Relaxed point defects in InMg3Te4 (Pm-3m)

Each is one defect in a periodic cell, named by the atoms that it adds and removes. Nearby atoms may have rearranged, and its site needn't be the most stable one. Unless it was free, the lattice is the bulk crystal's, which may come from another functional.

One interstitial H atom (HInMg3Te4), relaxed in r2SCAN with the lattice free:
9
Lattice="6.1532 0.0127 0.013 0.0134 6.1532 -0.0134 0.013 -0.0127 6.1532" pbc="T T T"
In 5.838 0.209 0.316
Te 3.152 2.895 3.002
Te 0.076 5.972 2.988
Mg 0.059 2.956 3.063
Mg 3.091 5.989 3.063
H 0.692 5.356 5.462
Te 0.075 2.882 6.079
Mg 3.091 2.956 6.095
Te 3.166 5.972 6.078
